Relaxed structures: P63/mmc Co(0001) on Fm-3m Au(100)

5 cells of Co(0001) on 3 of Au(100), with [1-100] along [001]; the film is strained by +0.0% and −3.8% in the plane and +2.1% along its normal. The learned potential PET-MAD placed the film on the substrate, for up to three pairs of terminations. DFT then relaxed up to 6 Å on each side of the interface, with the rest of the substrate held and the rest of the film rigid, and the same atoms of each slab alone.

The interface (Au18Co30), relaxed in r2SCAN+rVV10:
48
Lattice="2.9074 2.9074 0 -5.8147 2.9074 0 0 0 35.84" pbc="T T F"
Au -1.451 1.448 6.553
Au -4.358 4.355 6.553
Au -1.451 4.355 6.553
Au -2.906 2.9 8.59
Au 0.001 2.9 8.59
Au -2.906 5.807 8.59
Au -1.447 1.457 10.658
Au -4.354 4.364 10.658
Au -1.447 4.364 10.658
Au -5.808 2.911 12.708
Au -2.897 2.914 12.706
Au 0.009 2.913 12.709
Au -1.443 1.462 14.754
Au -4.36 4.356 14.756
Au -1.44 4.373 14.756
Au -2.878 2.924 16.829
Au 0.012 2.92 16.822
Au 2.882 2.882 16.825
Co 0.708 0.831 19.108
Co -3.392 1.928 19.134
Co -1.096 2.545 19.12
Co 1.282 3.134 19.097
Co -2.799 4.294 19.097
Co -2.056 1.544 21.085
Co 0.269 2.139 21.072
Co 2.603 2.716 21.071
Co -3.795 3.293 21.074
Co -1.481 3.872 21.087
Co 0.7 0.824 23.145
Co -3.371 1.987 23.148
Co 1.283 3.148 23.15
Co -1.043 2.566 23.15
Co -2.791 4.314 23.151
Co -2.045 1.568 25.131
Co 0.281 2.149 25.131
Co 2.607 2.731 25.131
Co -3.789 3.312 25.131
Co -1.463 3.894 25.131
Co 0.669 0.793 27.174
Co -3.401 1.956 27.174
Co -1.076 2.537 27.174
Co 1.25 3.118 27.174
Co -2.82 4.281 27.174
Co -2.045 1.568 29.216
Co 0.281 2.149 29.216
Co 2.607 2.731 29.216
Co -3.789 3.312 29.216
Co -1.463 3.894 29.216

The strained slab of P63/mmc Co(0001) alone (Co30), relaxed in r2SCAN+rVV10:
30
Lattice="2.9074 2.9074 0 -5.8147 2.9074 0 0 0 24" pbc="T T F"
Co 0.689 0.805 7.004
Co -3.382 1.968 7.004
Co -1.056 2.55 7.004
Co 1.27 3.131 7.004
Co -2.8 4.294 7.004
Co -2.049 1.559 8.953
Co 0.277 2.141 8.953
Co 2.602 2.722 8.953
Co -3.794 3.304 8.953
Co -1.468 3.885 8.953
Co 0.706 0.823 11.032
Co -3.365 1.986 11.032
Co -1.039 2.567 11.032
Co 1.287 3.149 11.032
Co -2.783 4.312 11.032
Co -2.034 1.573 13.021
Co 0.292 2.154 13.021
Co 2.618 2.736 13.021
Co -3.778 3.317 13.021
Co -1.452 3.899 13.021
Co 0.68 0.797 15.063
Co -3.391 1.96 15.063
Co -1.065 2.542 15.063
Co 1.261 3.123 15.063
Co -2.809 4.286 15.063
Co -2.034 1.573 17.106
Co 0.292 2.154 17.106
Co 2.618 2.736 17.106
Co -3.778 3.317 17.106
Co -1.452 3.899 17.106
